Relaxed surfaces of Mg8BeHg3S12 (P1)

Miller indices refer to the conventional cell with roughly a = 7.0 Å, b = 7.0 Å, c = 12.8 Å, alpha = 100.5°, beta = 100.5°, gamma = 109.6°. A slab's termination, or an adsorbate's site, needn't be the most stable one. Unless it was free, the lattice is the bulk crystal's, which may come from another functional.

A (001) slab (1 Be, 3 Hg, 8 Mg and 12 S atoms), relaxed in r2SCAN with the first 8 atoms held:
24
Lattice="6.9103 0 0 -2.2988 6.5222 0 0 0 24.4913" pbc="T T F"
S 2.213 1.101 11.136
Be 2.262 3.293 11.175
S 4.343 4.033 11.192
Mg 4.598 6.511 11.237
S 1.204 3.946 12.929
Mg 5.734 3.256 13.074
Hg 1.127 6.512 13.11
S 5.842 0.842 13.25
S 2.499 0.814 7.131
S 4.677 3.89 7.142
Hg -1.923 6.256 7.625
Mg 2.526 3.102 7.74
Mg 3.442 0.036 9.239
Mg 5.719 3.262 9.25
S 5.718 0.842 9.308
S 1.159 4.077 9.477
Mg 2.314 3.317 15.087
S 4.618 4.108 15.055
S 2.251 0.879 15.234
Mg 4.595 6.515 15.314
Hg -0.783 2.98 16.766
Mg 1.382 6.411 16.857
S 1.359 4.082 17.186
S 5.842 0.65 17.407

A (001) slab (1 Be, 3 Hg, 8 Mg and 12 S atoms), relaxed in r2SCAN with the first 8 atoms held:
24
Lattice="6.9103 0 0 -2.2988 6.5222 0 0 0 24.4211" pbc="T T F"
S 1.204 3.946 10.791
Mg 5.734 3.256 10.936
Hg 1.127 6.512 10.973
S 5.842 0.842 11.112
Mg 2.319 3.254 12.891
S 4.602 4.106 12.919
Mg 0.005 0.009 13.136
S 2.294 0.833 13.13
S 5.799 0.778 7
S 1.228 4.027 7.299
Mg -0.942 3.068 7.507
Mg 1.411 6.384 7.552
Mg 6.881 0.001 9.021
S 2.204 1.108 8.978
Be 2.234 3.312 8.989
S 4.347 4.033 9.041
S 1.185 4.12 14.88
S 5.765 0.766 15.139
Mg 3.454 0.011 15.155
Hg 5.637 3.384 15.18
Hg 2.553 2.995 16.64
Mg -2.071 6.331 16.838
S 2.403 0.629 17.261
S 4.688 4.03 17.411

A (-314) slab (6 Be, 18 Hg, 48 Mg and 72 S atoms), relaxed in r2SCAN with the first 48 atoms held:
144
Lattice="16.9807 0 0 -5.7051 15.9911 0 0 0 24.7125" pbc="T T F"
S 11.697 2.777 11.154
S 8.058 1.268 11.296
Mg 8.595 5.895 11.295
Mg 12.337 7.265 11.317
S -3.11 9.21 11.291
S 0.195 10.482 11.334
S 8.006 13.281 11.344
Mg 0.972 15.261 11.31
S 4.362 0.037 11.377
Mg 10.403 0.657 11.352
Mg 14.043 2.071 11.423
Mg 0.974 3.286 11.353
S -1.376 3.925 11.43
Hg 4.664 4.695 11.37
S 6.274 6.683 11.354
S 9.988 7.895 11.387
Be -1.02 8.657 11.356
Hg 2.728 10.054 11.403
Mg 10.352 12.627 11.374
Hg -2.912 14.006 11.361
S 2.213 5.38 11.45
Mg 6.451 11.415 11.482
S 11.632 14.686 11.532
S 4.11 12.219 11.561
S -0.589 7.445 13.151
S 1.426 1.957 13.341
Mg 11.372 3.938 13.308
Mg -1.882 5.325 13.349
S 12.753 5.935 13.293
Mg 5.67 7.953 13.35
Mg -3.69 10.563 13.292
Mg 0.052 11.933 13.314
S 1.586 13.877 13.288
S 4.891 15.149 13.331
Mg 3.772 1.303 13.371
Hg 7.489 2.682 13.358
S 9.058 4.704 13.374
Mg 1.758 6.739 13.42
S 3.319 8.593 13.428
Hg 9.359 9.363 13.367
S 6.908 10.048 13.447
S 10.969 11.35 13.351
S -2.297 12.563 13.384
Be 3.675 13.325 13.353
Hg 7.424 14.721 13.4
Mg 16.852 0.091 13.48
S 5.052 3.362 13.529
S 14.511 0.896 13.558
S 9.874 7.928 7.049
S 15.475 4.029 7.127
S -5.08 14.68 7.102
S 8.147 13.543 7.232
S 2.033 5.553 7.313
S 6.252 6.819 7.265
S 13.606 9.2 7.29
S 0.428 10.624 7.276
S 4.052 12.091 7.326
S 7.675 1.071 7.372
S -1.146 15.906 7.426
S 11.63 2.971 7.543
Mg 0.747 3.609 7.725
Hg 4.41 5.303 7.68
Mg 8.48 6.136 7.704
Mg 12.098 7.433 7.678
Mg 2.698 10.2 7.733
Hg 6.44 11.886 7.744
Mg 10.389 12.934 7.687
Mg -2.817 14.256 7.705
Hg 10.071 1.096 7.84
Mg -1.093 8.902 7.782
Mg 13.919 2.396 7.853
Be 0.761 15.542 7.98
Hg 9.385 9.182 9.18
S 1.306 14.005 9.246
Hg -5.65 15.875 9.237
Mg 3.909 1.321 9.299
S 1.542 2.023 9.327
Mg 7.513 2.595 9.298
S 5.214 3.361 9.276
S 9.134 4.494 9.347
Hg 15.054 5.29 9.292
Mg 5.736 8.003 9.335
Mg 13.205 10.519 9.279
Mg -0.043 11.909 9.268
S -2.395 12.533 9.293
Mg 7.58 14.659 9.324
S 14.577 0.729 9.443
Be 11.251 3.961 9.353
S 12.478 5.755 9.375
Mg 1.762 6.715 9.448
S 3.349 8.571 9.355
S 10.903 11.323 9.376
Mg 3.685 13.37 9.358
S 5.22 15.247 9.427
S 6.999 10.065 9.497
S -0.563 7.466 9.64
S 4.102 12.095 15.11
S 11.995 2.542 15.236
S 15.364 3.817 15.279
S 6.175 6.581 15.324
Mg -0.937 8.619 15.311
S 0.427 10.626 15.305
Mg 0.965 15.242 15.335
Mg 10.421 0.614 15.373
S 8.077 1.233 15.399
Be 14.104 2.031 15.352
S -3.269 9.32 15.372
Mg 2.755 10 15.367
Mg 6.449 11.404 15.44
Mg 10.372 12.608 15.416
S 11.628 14.71 15.436
S -1.389 15.963 15.355
S 2.28 5.493 15.478
Mg 8.536 5.93 15.457
S 9.856 7.963 15.501
S 8.019 13.269 15.461
Hg -2.909 13.858 15.548
Hg 0.913 3.281 15.559
Mg 4.631 4.728 15.555
Hg 12.304 7.143 15.579
Be 1.676 6.987 16.742
Hg 5.299 8.364 16.936
Mg 3.659 13.661 16.89
Mg 7.436 15.103 16.893
Mg 16.776 0.447 17.002
Mg 3.681 1.553 17.042
Hg 7.364 3.086 17.042
Mg 11.402 4.108 16.986
Mg -1.883 5.47 17.002
Mg 9.167 9.656 17.047
Mg 13.013 10.875 17.049
Hg -0.201 12.379 17.049
S 14.492 1.042 17.155
S -0.277 7.217 17.185
S 2.882 8.518 17.332
S 5.17 15.387 17.41
S 9.155 4.698 17.46
S 6.875 10.167 17.491
S 10.745 11.364 17.454
S 1.422 14.15 17.467
S 5.019 3.428 17.575
S 1.432 2.003 17.673
S 12.86 5.862 17.675
S -2.539 12.651 17.747

A (3-12) slab (6 Be, 18 Hg, 48 Mg and 72 S atoms), relaxed in r2SCAN with the first 48 atoms held:
144
Lattice="16.9691 0 0 5.7019 15.9971 0 0 0 24.7087" pbc="T T F"
S 16.63 10.782 11.156
Be 6.644 0.65 11.34
S 8.694 1.296 11.295
S 5.373 2.436 11.279
Hg 12.276 4.67 11.338
Mg 4.675 7.286 11.301
S 7.031 7.907 11.306
Hg 10.429 11.329 11.341
Mg 19.725 13.917 11.31
Hg 16.034 15.308 11.317
S 12.808 0.025 11.409
Mg 8.576 6.029 11.425
Mg 17.986 8.706 11.397
Mg 14.286 10.063 11.434
S 12.89 12.049 11.407
Mg 6.685 12.669 11.408
S 22.091 14.529 11.367
Mg 2.947 2.077 11.454
Mg 16.191 3.422 11.481
S 14.717 5.364 11.515
S 10.888 6.814 11.478
S 3.365 9.317 11.484
S 8.994 13.445 11.45
S 1.596 4.15 11.555
S 11.938 15.453 13.153
Hg 0.034 0.002 13.339
Mg 9.331 2.59 13.308
Hg 5.64 3.982 13.315
Be 1.952 5.321 13.338
S 4.002 5.967 13.292
S 17.65 7.107 13.277
Hg 7.584 9.34 13.336
Mg 16.952 11.957 13.299
S 19.308 12.578 13.303
S 2.495 0.723 13.405
Mg 13.26 1.343 13.406
S 15.569 2.119 13.448
S 11.697 3.203 13.364
S 8.115 4.695 13.407
Mg 3.884 10.7 13.422
Mg 13.293 13.377 13.395
Mg 9.594 14.734 13.432
Mg 15.224 6.748 13.452
Mg 11.499 8.092 13.479
S 10.025 10.035 13.513
S 6.196 11.484 13.475
S 15.642 13.988 13.482
S 13.873 8.821 13.553
S 14.586 5.326 7.103
S 22.156 14.601 7.077
S 5.442 2.731 7.23
S 12.833 0.064 7.321
S 9.027 1.187 7.316
S 18.365 4.229 7.323
S 10.955 6.779 7.294
S 6.696 8.027 7.342
S 3.541 8.986 7.293
S 12.981 12.221 7.304
S 9.074 13.65 7.342
S 16.763 10.871 7.547
Mg 16.123 3.633 7.741
Mg 12.329 4.899 7.701
Mg 6.826 13.026 7.721
Mg 19.904 14.198 7.695
Mg 6.755 0.851 7.813
Hg 3.08 2.516 7.751
Hg 8.574 6.531 7.756
Mg 18.185 8.987 7.822
Hg 10.626 11.802 7.816
Mg 16.296 15.484 7.767
Be 4.824 7.548 7.949
Mg 14.45 10.445 7.88
S 4.348 6.011 9.237
Hg 15.05 6.567 9.231
Hg 3.787 10.578 9.247
Hg 5.686 15.894 9.181
Mg 9.393 2.57 9.263
S 11.756 3.217 9.296
Mg 5.803 3.966 9.303
Mg 7.438 9.296 9.305
S 9.824 9.9 9.296
Be 17.079 11.928 9.329
S 19.143 12.587 9.334
S 15.803 13.692 9.317
Mg 13.277 1.301 9.352
Mg 1.955 5.383 9.389
S 17.524 7.36 9.424
Mg 11.368 8.012 9.355
S 13.69 8.772 9.432
S 6.235 11.397 9.378
Mg 13.355 13.39 9.409
Mg 9.533 14.778 9.449
S 2.386 0.741 9.481
S 15.587 2.1 9.487
S 8.12 4.629 9.472
S 11.921 15.396 9.649
S 1.551 4.135 15.119
S 16.299 10.6 15.243
S 12.917 11.791 15.239
Mg 6.57 0.649 15.311
S 8.938 1.247 15.331
Be 14.211 10.034 15.342
S 12.761 0.069 15.447
Mg 2.906 2.055 15.418
Mg 16.183 3.422 15.44
S 14.757 5.408 15.436
S 10.922 6.741 15.437
Mg 4.671 7.253 15.363
S 7.038 7.851 15.376
Hg 17.896 8.539 15.449
S 3.396 9.337 15.379
S 5.248 2.67 15.48
Hg 12.302 4.537 15.509
Mg 8.593 5.984 15.478
Mg 10.516 11.414 15.535
S 9.111 13.457 15.483
S 5.221 14.607 15.472
Mg 16.134 15.324 15.512
Mg 6.731 12.718 15.556
Hg 19.724 13.795 15.572
Be 9.59 15.018 16.735
Mg 2.021 5.672 16.928
Hg 13.311 13.722 16.918
Mg 0.266 0.267 17.008
Hg 9.64 2.986 17.02
Mg 15.262 7.163 16.991
Mg 11.572 8.449 16.992
Hg 7.73 9.676 16.972
Mg 16.941 12.114 17.01
Mg 13.534 1.648 17.082
Mg 5.851 4.36 17.064
Mg 3.914 10.904 17.113
S 13.858 9.051 17.16
S 2.615 0.502 17.28
S 11.518 15.365 17.254
S 4.277 6.069 17.432
S 15.832 2.119 17.454
S 15.659 14.041 17.529
S 8.113 4.833 17.564
S 10.065 10.167 17.567
S 6.161 11.488 17.568
S 11.989 3.348 17.726
S 17.514 7.375 17.666
S 19.202 12.489 17.655
